Relaxed structures from a DFT study of CH3C(CH2)OH adsorbed on Co(0001)

They can include metastable forms and reference structures, such as a clean host or a free molecule. Learned potentials proposed many of the starting structures, and made any amorphous part.

A slab (C3Co64H6O, net moment 103.1 μB), relaxed in rev-vdW-DF2 with the first 32 atoms held:
74
Lattice="9.913 0 0 -4.9565 8.5849 0 0 0 22.5" pbc="T T F"
Co 0 1.431 6
Co 2.478 1.431 6
Co 4.957 1.431 6
Co 7.435 1.431 6
Co -1.239 3.577 6
Co 1.239 3.577 6
Co 3.717 3.577 6
Co 6.196 3.577 6
Co -2.478 5.723 6
Co 0 5.723 6
Co 2.478 5.723 6
Co 4.957 5.723 6
Co -3.717 7.87 6
Co -1.239 7.87 6
Co 1.239 7.87 6
Co 3.717 7.87 6
Co 1.239 0.715 8.001
Co 3.717 0.715 8.001
Co 6.196 0.715 8.001
Co 8.674 0.715 8.001
Co 0 2.862 8.001
Co 2.478 2.862 8.001
Co 4.957 2.862 8.001
Co 7.435 2.862 8.001
Co -1.239 5.008 8.001
Co 1.239 5.008 8.001
Co 3.717 5.008 8.001
Co 6.196 5.008 8.001
Co -2.478 7.154 8.001
Co 0 7.154 8.001
Co 2.478 7.154 8.001
Co 4.957 7.154 8.001
Co 0.006 1.433 10.039
Co 2.489 1.426 10.026
Co 4.964 1.43 10.03
Co 7.446 1.426 10.04
Co 1.23 3.559 10.043
Co 3.725 3.575 10.035
Co 6.206 3.574 10.039
Co -0.004 5.713 10.039
Co 2.49 5.723 10.031
Co 4.965 5.722 10.038
Co -3.71 7.861 10.032
Co -1.232 7.866 10.033
Co 1.25 7.861 10.027
Co 3.727 7.873 10.048
Co -1.227 3.575 10.074
Co -2.462 5.713 10.05
Co 1.279 5.013 11.941
Co 1.268 0.706 11.957
Co 3.724 0.714 11.975
Co 6.175 0.69 11.957
Co 8.692 0.716 12.006
Co 7.402 2.835 11.995
Co 2.49 2.857 11.966
Co 4.949 2.855 11.974
Co -1.23 5.041 12.038
Co 3.726 5.008 11.981
Co 6.186 5.01 11.971
Co -2.474 7.167 11.974
Co 0.015 7.162 11.962
Co 2.483 7.155 11.98
Co 4.967 7.153 11.98
Co 0.018 2.87 12.102
C -1.255 2.307 13.66
H 7.609 2.705 13.854
C -0.24 3.285 14.023
H 8.762 1.313 14.139
O -0.832 4.585 14.185
H -0.118 5.234 14.363
H 1.238 1.983 14.88
C 0.83 2.991 15.038
H 1.666 3.704 14.958
H 0.408 3.052 16.058

A slab (C3Co64H6O, net moment 103.2 μB), relaxed in rev-vdW-DF2 with the first 32 atoms held:
74
Lattice="9.913 0 0 -4.9565 8.5849 0 0 0 22.5" pbc="T T F"
Co 0 1.431 6
Co 2.478 1.431 6
Co 4.957 1.431 6
Co 7.435 1.431 6
Co -1.239 3.577 6
Co 1.239 3.577 6
Co 3.717 3.577 6
Co 6.196 3.577 6
Co -2.478 5.723 6
Co 0 5.723 6
Co 2.478 5.723 6
Co 4.957 5.723 6
Co -3.717 7.87 6
Co -1.239 7.87 6
Co 1.239 7.87 6
Co 3.717 7.87 6
Co 1.239 0.715 8.001
Co 3.717 0.715 8.001
Co 6.196 0.715 8.001
Co 8.674 0.715 8.001
Co 0 2.862 8.001
Co 2.478 2.862 8.001
Co 4.957 2.862 8.001
Co 7.435 2.862 8.001
Co -1.239 5.008 8.001
Co 1.239 5.008 8.001
Co 3.717 5.008 8.001
Co 6.196 5.008 8.001
Co -2.478 7.154 8.001
Co 0 7.154 8.001
Co 2.478 7.154 8.001
Co 4.957 7.154 8.001
Co 0.009 1.428 10.038
Co 4.965 1.428 10.037
Co 7.448 1.425 10.044
Co -1.214 3.567 10.044
Co 3.713 3.566 10.045
Co 6.203 3.576 10.031
Co -2.472 5.717 10.037
Co 0.002 5.725 10.025
Co 2.487 5.722 10.03
Co 4.963 5.717 10.03
Co -3.706 7.865 10.031
Co -1.233 7.868 10.033
Co 1.246 7.867 10.037
Co 3.722 7.874 10.044
Co 2.481 1.432 10.057
Co 1.239 3.558 10.066
Co 1.233 5.038 11.94
Co 1.248 0.674 11.989
Co 3.736 0.705 11.97
Co 6.202 0.714 11.976
Co 8.669 0.725 12.012
Co 2.508 2.881 12.039
Co 4.973 2.86 11.974
Co 7.42 2.88 11.963
Co -1.234 5.014 11.964
Co 3.724 5.023 11.967
Co 6.201 5.007 11.979
Co -2.465 7.146 11.973
Co 4.956 7.122 11.961
Co 0.006 7.158 11.976
Co 2.483 7.157 11.982
Co -0.009 2.871 12.104
C 0.156 1.49 13.662
H 1.026 0.784 13.855
C 0.482 2.862 14.024
H 9.155 1.077 14.136
O 1.903 3.014 14.181
H 2.101 3.958 14.363
H -1.386 3.462 14.894
H -0.135 4.72 14.946
C -0.311 3.637 15.039
H -0.027 3.318 16.059

A slab (C3Co64H6O, net moment 103.2 μB), relaxed in rev-vdW-DF2 with the first 32 atoms held:
74
Lattice="9.913 0 0 -4.9565 8.5849 0 0 0 22.5" pbc="T T F"
Co 0 1.431 6
Co 2.478 1.431 6
Co 4.957 1.431 6
Co 7.435 1.431 6
Co -1.239 3.577 6
Co 1.239 3.577 6
Co 3.717 3.577 6
Co 6.196 3.577 6
Co -2.478 5.723 6
Co 0 5.723 6
Co 2.478 5.723 6
Co 4.957 5.723 6
Co -3.717 7.87 6
Co -1.239 7.87 6
Co 1.239 7.87 6
Co 3.717 7.87 6
Co 1.239 0.715 8.001
Co 3.717 0.715 8.001
Co 6.196 0.715 8.001
Co 8.674 0.715 8.001
Co 0 2.862 8.001
Co 2.478 2.862 8.001
Co 4.957 2.862 8.001
Co 7.435 2.862 8.001
Co -1.239 5.008 8.001
Co 1.239 5.008 8.001
Co 3.717 5.008 8.001
Co 6.196 5.008 8.001
Co -2.478 7.154 8.001
Co 0 7.154 8.001
Co 2.478 7.154 8.001
Co 4.957 7.154 8.001
Co 0.008 1.429 10.041
Co 2.493 1.425 10.045
Co -1.23 3.573 10.038
Co 1.246 3.572 10.04
Co 3.723 3.572 10.034
Co 6.206 3.574 10.028
Co -2.466 5.718 10.031
Co 0.011 5.728 10.045
Co 2.487 5.711 10.025
Co 4.966 5.721 10.036
Co -3.708 7.868 10.033
Co -1.227 7.866 10.05
Co 1.245 7.877 10.047
Co 3.732 7.869 10.023
Co 4.975 1.419 10.059
Co 7.426 1.415 10.058
Co 2.513 7.128 11.93
Co 1.241 0.711 11.977
Co 3.713 0.718 12.014
Co 8.684 0.708 11.977
Co 0.007 2.862 11.982
Co 2.48 2.865 11.979
Co 4.959 2.895 11.954
Co 7.447 2.868 11.966
Co -1.235 5.007 11.977
Co 1.252 5.004 11.98
Co 3.722 5.012 11.978
Co 6.204 5.01 11.969
Co -2.498 7.136 11.959
Co 0.018 7.148 12.018
Co 4.96 7.151 11.976
Co 6.206 0.731 12.123
C 4.997 0.037 13.655
H 4.021 0.546 13.915
H -0.004 7.549 13.988
C 6.14 0.77 14.194
H 2.375 7.821 14.3
H 5.096 2.644 14.49
O 7.184 0.087 14.774
H 6.849 2.705 14.84
C 5.946 2.081 14.905
H 5.748 1.88 15.975

A slab (C3Co64H6O, net moment 103.2 μB), relaxed in rev-vdW-DF2 with the first 32 atoms held:
74
Lattice="9.913 0 0 -4.9565 8.5849 0 0 0 22.5" pbc="T T F"
Co 0 1.431 6
Co 2.478 1.431 6
Co 4.957 1.431 6
Co 7.435 1.431 6
Co -1.239 3.577 6
Co 1.239 3.577 6
Co 3.717 3.577 6
Co 6.196 3.577 6
Co -2.478 5.723 6
Co 0 5.723 6
Co 2.478 5.723 6
Co 4.957 5.723 6
Co -3.717 7.87 6
Co -1.239 7.87 6
Co 1.239 7.87 6
Co 3.717 7.87 6
Co 1.239 0.715 8.001
Co 3.717 0.715 8.001
Co 6.196 0.715 8.001
Co 8.674 0.715 8.001
Co 0 2.862 8.001
Co 2.478 2.862 8.001
Co 4.957 2.862 8.001
Co 7.435 2.862 8.001
Co -1.239 5.008 8.001
Co 1.239 5.008 8.001
Co 3.717 5.008 8.001
Co 6.196 5.008 8.001
Co -2.478 7.154 8.001
Co 0 7.154 8.001
Co 2.478 7.154 8.001
Co 4.957 7.154 8.001
Co 0.007 1.426 10.031
Co 2.487 1.424 10.034
Co 4.965 1.427 10.037
Co 7.442 1.425 10.037
Co -1.234 3.581 10.041
Co 3.729 3.571 10.036
Co 6.203 3.571 10.037
Co -2.469 5.714 10.042
Co 0.01 5.717 10.048
Co 4.963 5.717 10.039
Co -3.71 7.863 10.035
Co -1.226 7.862 10.045
Co 1.235 7.863 10.035
Co 3.729 7.866 10.024
Co 1.249 3.591 10.056
Co 2.469 5.703 10.052
Co 2.51 7.169 11.933
Co 1.247 0.709 11.974
Co 3.726 0.713 11.977
Co 6.204 0.713 11.975
Co 8.675 0.707 11.98
Co 0.007 2.826 11.956
Co 2.493 2.851 11.966
Co 4.965 2.855 11.979
Co 7.436 2.853 11.972
Co -1.244 4.999 12.011
Co 3.726 5.003 11.978
Co 6.197 5.001 11.977
Co 4.957 7.149 11.98
Co -2.497 7.165 11.962
Co 0.021 7.158 12.02
Co 1.253 4.986 12.134
C 0.026 5.692 13.655
H -0.953 5.188 13.911
H -0.016 6.768 13.981
C 1.162 4.959 14.207
H 2.359 6.487 14.313
H 0.109 3.091 14.5
O 2.205 5.639 14.791
H 1.858 3.025 14.866
C 0.957 3.652 14.921
H 0.75 3.858 15.987

A slab (C3Co64H6O, net moment 103.3 μB), relaxed in rev-vdW-DF2 with the first 32 atoms held:
74
Lattice="9.913 0 0 -4.9565 8.5849 0 0 0 22.5" pbc="T T F"
Co 0 1.431 6
Co 2.478 1.431 6
Co 4.957 1.431 6
Co 7.435 1.431 6
Co -1.239 3.577 6
Co 1.239 3.577 6
Co 3.717 3.577 6
Co 6.196 3.577 6
Co -2.478 5.723 6
Co 0 5.723 6
Co 2.478 5.723 6
Co 4.957 5.723 6
Co -3.717 7.87 6
Co -1.239 7.87 6
Co 1.239 7.87 6
Co 3.717 7.87 6
Co 1.239 0.715 8.001
Co 3.717 0.715 8.001
Co 6.196 0.715 8.001
Co 8.674 0.715 8.001
Co 0 2.862 8.001
Co 2.478 2.862 8.001
Co 4.957 2.862 8.001
Co 7.435 2.862 8.001
Co -1.239 5.008 8.001
Co 1.239 5.008 8.001
Co 3.717 5.008 8.001
Co 6.196 5.008 8.001
Co -2.478 7.154 8.001
Co 0 7.154 8.001
Co 2.478 7.154 8.001
Co 4.957 7.154 8.001
Co 2.49 1.426 10.032
Co 4.969 1.421 10.042
Co 7.445 1.427 10.039
Co 1.235 3.566 10.043
Co 3.723 3.575 10.031
Co 6.205 3.577 10.033
Co -2.469 5.715 10.033
Co 0.008 5.718 10.035
Co 2.487 5.718 10.029
Co 4.963 5.719 10.036
Co -3.707 7.859 10.027
Co -1.231 7.863 10.035
Co 1.246 7.871 10.042
Co 3.728 7.885 10.045
Co -0.006 1.427 10.066
Co -1.228 3.562 10.061
Co 1.266 0.685 11.95
Co 3.731 0.705 11.976
Co 6.205 0.696 12.008
Co 0.043 2.866 12.041
Co 2.503 2.855 11.966
Co 4.934 2.869 11.96
Co 7.401 2.881 11.991
Co -1.235 5.017 11.968
Co 1.247 5.016 11.971
Co 3.723 5.007 11.977
Co 6.199 5.016 11.975
Co -2.465 7.144 11.975
Co 0.007 7.148 11.975
Co 2.491 7.126 11.962
Co 4.966 7.147 11.964
Co 8.683 0.702 12.111
C 7.551 1.52 13.675
H 7.318 2.622 13.85
C 8.925 1.164 14.008
O -0.094 2.307 14.115
H 6.761 0.91 14.154
H -0.532 3.037 14.602
H 3.651 7.823 14.905
H -4.565 8.365 14.918
C 9.262 0.112 15.027
H 9.132 0.518 16.049
